Relaxed surfaces of MoRh6Sn (P4/mmm)

Miller indices refer to the conventional cell with roughly a = 3.9 Å, c = 7.9 Å. A slab's termination, or an adsorbate's site, needn't be the most stable one. Unless it was free, the lattice is the bulk crystal's, which may come from another functional.

A (001) slab (2 Mo, 12 Rh and 2 Sn atoms), relaxed in r2SCAN with the first 8 atoms held:
16
Lattice="3.8691 0 0 0 3.8691 0 0 0 28.0895" pbc="T T F"
Rh 1.935 0 10.975
Rh 0 1.935 10.975
Sn 0 0 13.021
Rh 1.935 1.935 13.021
Rh 1.935 0 15.068
Rh 0 1.935 15.068
Mo 0 0 16.911
Rh 1.935 1.935 16.911
Rh 1.935 0 7.359
Rh 0 1.935 7.359
Mo 0 0 9.081
Rh 1.935 1.935 9.146
Rh 1.935 0 18.746
Rh 0 1.935 18.746
Rh 1.935 1.935 20.741
Sn 0 0 20.813

A (112) slab (5 Mo, 30 Rh and 5 Sn atoms), relaxed in r2SCAN:
40
Lattice="5.4718 0 0 0 9.5099 0 0 0 23.648" pbc="T T F"
Sn 0 3.185 7.216
Rh 1.395 0.719 7.401
Rh 4.077 0.719 7.401
Rh 2.736 3.178 7.442
Rh 1.378 5.636 7.427
Rh 4.094 5.636 7.427
Rh 0 7.894 7.42
Mo 2.736 7.96 7.53
Mo 0 6.352 9.511
Rh 0 1.638 9.583
Sn 2.736 1.606 9.606
Rh 2.736 6.357 9.583
Rh 1.367 8.653 9.554
Rh 4.105 8.653 9.554
Rh 1.364 4.055 9.653
Rh 4.108 4.055 9.653
Sn 0 0.032 11.824
Rh 2.736 0.032 11.824
Rh 0 4.787 11.824
Mo 2.736 4.787 11.824
Rh 1.367 7.069 11.776
Rh 4.105 7.069 11.776
Rh 1.367 2.506 11.872
Rh 4.105 2.506 11.872
Rh 1.364 5.52 13.995
Rh 4.108 5.52 13.995
Sn 2.736 7.969 14.042
Rh 1.367 0.922 14.094
Rh 4.105 0.922 14.094
Mo 0 3.223 14.137
Rh 2.736 3.218 14.065
Rh 0 7.937 14.065
Mo 2.736 1.615 16.118
Rh 0 1.681 16.228
Rh 1.378 3.939 16.221
Rh 4.094 3.939 16.221
Rh 2.736 6.397 16.206
Rh 1.395 8.856 16.247
Rh 4.077 8.856 16.247
Sn 0 6.39 16.432

A (113) slab (12 Mo, 72 Rh and 12 Sn atoms), relaxed in r2SCAN:
96
Lattice="5.4718 0 0 0 22.6153 0 0 0 25.8714" pbc="T T F"
Sn 2.736 0.839 7.316
Rh 0 0.758 7.477
Rh 1.344 3.143 7.89
Rh 4.128 3.143 7.89
Rh 1.381 14.472 7.879
Rh 4.091 14.472 7.879
Rh 2.736 5.317 8.342
Rh 0 16.622 8.297
Mo 2.736 16.623 8.423
Mo 0 5.39 8.451
Rh 1.414 18.868 8.711
Rh 4.058 18.868 8.711
Rh 1.335 7.613 8.769
Rh 4.137 7.613 8.769
Sn 2.736 10.032 9.036
Sn 0 21.217 8.982
Rh 2.736 21.37 9.074
Rh 0 10 9.277
Rh 1.365 12.377 9.722
Rh 4.107 12.377 9.722
Rh 1.36 1.129 9.769
Rh 4.112 1.129 9.769
Mo 0 14.634 10.03
Mo 2.736 3.378 10.074
Rh 2.736 14.625 10.111
Rh 0 3.4 10.153
Rh 1.367 16.919 10.537
Rh 4.105 16.919 10.537
Rh 1.364 5.637 10.572
Rh 4.108 5.637 10.572
Rh 0 19.349 11.038
Sn 2.736 19.371 11.028
Sn 0 8.031 11.109
Rh 2.736 8.06 11.085
Rh 1.355 21.745 11.534
Rh 4.117 21.745 11.534
Rh 1.38 10.42 11.599
Rh 4.092 10.42 11.599
Rh 2.736 1.369 12.044
Rh 0 12.665 12.005
Mo 2.736 12.669 11.968
Mo 0 1.384 12.068
Rh 1.37 3.629 12.432
Rh 4.101 3.629 12.432
Rh 1.362 14.927 12.382
Rh 4.11 14.927 12.382
Sn 0 17.347 12.921
Rh 2.736 17.346 12.887
Rh 0 6.041 12.984
Sn 2.736 6.04 12.95
Rh 1.365 19.757 13.44
Rh 4.106 19.757 13.44
Rh 1.374 8.459 13.49
Rh 4.097 8.459 13.49
Rh 0 22.018 13.827
Mo 2.736 22.002 13.803
Mo 0 10.718 13.904
Rh 2.736 10.721 13.867
Rh 1.381 1.641 14.338
Rh 4.091 1.641 14.338
Rh 1.356 12.967 14.272
Rh 4.116 12.967 14.272
Sn 0 4.015 14.843
Rh 2.736 4.037 14.833
Rh 0 15.327 14.787
Sn 2.736 15.355 14.762
Rh 1.369 6.467 15.334
Rh 4.103 6.467 15.334
Rh 1.372 17.749 15.299
Rh 4.1 17.749 15.299
Rh 2.736 19.987 15.718
Rh 0 8.762 15.76
Mo 2.736 8.752 15.841
Mo 0 20.009 15.798
Rh 1.371 11.01 16.15
Rh 4.101 11.01 16.15
Rh 1.376 22.258 16.102
Rh 4.095 22.258 16.102
Rh 2.736 13.387 16.595
Rh 0 2.016 16.798
Sn 0 13.355 16.835
Sn 2.736 2.17 16.89
Rh 1.401 15.773 17.103
Rh 4.071 15.773 17.103
Rh 1.322 4.518 17.16
Rh 4.15 4.518 17.16
Mo 0 6.764 17.448
Mo 2.736 17.996 17.421
Rh 0 18.07 17.529
Rh 2.736 6.764 17.575
Rh 1.355 8.915 17.993
Rh 4.117 8.915 17.993
Rh 1.392 20.243 17.982
Rh 4.08 20.243 17.982
Rh 2.736 0.013 18.394
Sn 0 22.548 18.555

A (111) slab (8 Mo, 48 Rh and 8 Sn atoms), relaxed in r2SCAN:
64
Lattice="5.4718 0 0 0 16.4904 0 0 0 24.9035" pbc="T T F"
Rh 2.736 16.392 7.389
Mo 0 16.376 7.533
Rh 1.361 14.255 8.02
Rh 4.111 14.255 8.02
Rh 1.349 6.014 8.139
Rh 4.123 6.014 8.139
Sn 0 3.648 8.414
Sn 2.736 11.826 8.437
Rh 2.736 3.685 8.69
Rh 0 11.919 8.698
Rh 1.368 1.338 9.13
Rh 4.103 1.338 9.13
Rh 1.329 9.534 9.269
Rh 4.142 9.534 9.269
Mo 2.736 15.591 9.793
Mo 0 7.337 9.869
Rh 2.736 7.353 9.934
Rh 0 15.606 9.856
Rh 1.369 5.117 10.584
Rh 4.103 5.117 10.584
Rh 1.375 13.388 10.578
Rh 4.097 13.388 10.578
Rh 0 2.78 11.111
Rh 2.736 11.029 11.106
Sn 2.736 2.734 11.217
Sn 0 10.989 11.189
Rh 1.361 0.368 11.777
Rh 4.11 0.368 11.777
Rh 1.367 8.634 11.805
Rh 4.105 8.634 11.805
Rh 0 6.434 12.427
Mo 2.736 6.456 12.399
Mo 0 14.649 12.504
Rh 2.736 14.67 12.476
Rh 1.375 4.246 13.127
Rh 4.097 4.246 13.127
Rh 1.369 12.471 13.099
Rh 4.103 12.471 13.099
Sn 0 1.88 13.687
Sn 2.736 10.116 13.715
Rh 2.736 1.834 13.793
Rh 0 10.075 13.797
Rh 1.361 7.716 14.326
Rh 4.111 7.716 14.326
Rh 1.367 15.988 14.32
Rh 4.105 15.988 14.32
Rh 2.736 5.499 15.047
Rh 0 13.751 14.97
Mo 2.736 13.768 15.035
Mo 0 5.514 15.11
Rh 1.406 11.57 15.634
Rh 4.065 11.57 15.634
Rh 1.367 3.276 15.773
Rh 4.104 3.276 15.773
Rh 0 0.929 16.214
Rh 2.736 9.186 16.206
Sn 2.736 0.966 16.49
Sn 0 9.279 16.467
Rh 1.387 15.09 16.765
Rh 4.085 15.09 16.765
Rh 1.375 6.85 16.883
Rh 4.097 6.85 16.883
Mo 2.736 4.728 17.37
Rh 0 4.712 17.514

A (001) slab (8 Mo, 48 Rh and 8 Sn atoms), relaxed in r2SCAN:
64
Lattice="5.4718 0 0 0 10.9435 0 0 0 30.1361" pbc="T T F"
Sn 2.736 2.809 7.344
Sn 0 10.87 7.344
Rh 2.736 0.126 7.435
Rh 0 2.61 7.435
Rh 1.356 4.093 9.337
Rh 4.116 4.093 9.337
Rh 1.38 9.586 9.337
Rh 4.092 9.586 9.337
Rh 1.368 1.368 9.39
Rh 4.104 1.368 9.39
Rh 1.368 6.84 9.405
Rh 4.104 6.84 9.405
Mo 0 5.505 11.148
Mo 2.736 8.175 11.148
Rh 0 2.743 11.193
Mo 2.736 2.769 11.201
Rh 2.736 5.432 11.157
Rh 0 8.247 11.157
Mo 0 10.911 11.201
Rh 2.736 10.936 11.193
Rh 1.368 1.368 13.013
Rh 4.104 1.368 13.013
Rh 1.365 4.11 13.03
Rh 4.107 4.11 13.03
Rh 1.368 6.84 13.014
Rh 4.104 6.84 13.014
Rh 1.371 9.57 13.03
Rh 4.1 9.57 13.03
Sn 0 0.003 15.056
Rh 2.736 0.002 15.074
Rh 0 2.734 15.074
Sn 2.736 2.733 15.056
Sn 0 5.475 15.08
Rh 2.736 5.474 15.062
Rh 0 8.205 15.062
Sn 2.736 8.204 15.08
Rh 1.368 1.368 17.122
Rh 4.104 1.368 17.122
Rh 1.371 4.098 17.106
Rh 4.1 4.098 17.106
Rh 1.368 6.84 17.123
Rh 4.104 6.84 17.123
Rh 1.365 9.582 17.106
Rh 4.107 9.582 17.106
Mo 0 5.439 18.935
Rh 2.736 5.464 18.943
Rh 0 8.215 18.943
Mo 2.736 8.24 18.935
Mo 0 0.033 18.988
Mo 2.736 2.703 18.988
Rh 0 2.776 18.98
Rh 2.736 10.904 18.98
Rh 1.368 1.368 20.732
Rh 4.104 1.368 20.732
Rh 1.368 6.84 20.746
Rh 4.104 6.84 20.746
Rh 1.38 4.114 20.799
Rh 4.092 4.114 20.799
Rh 1.356 9.565 20.799
Rh 4.116 9.565 20.799
Rh 2.736 5.598 22.701
Rh 0 8.081 22.701
Sn 0 5.398 22.792
Sn 2.736 8.281 22.792
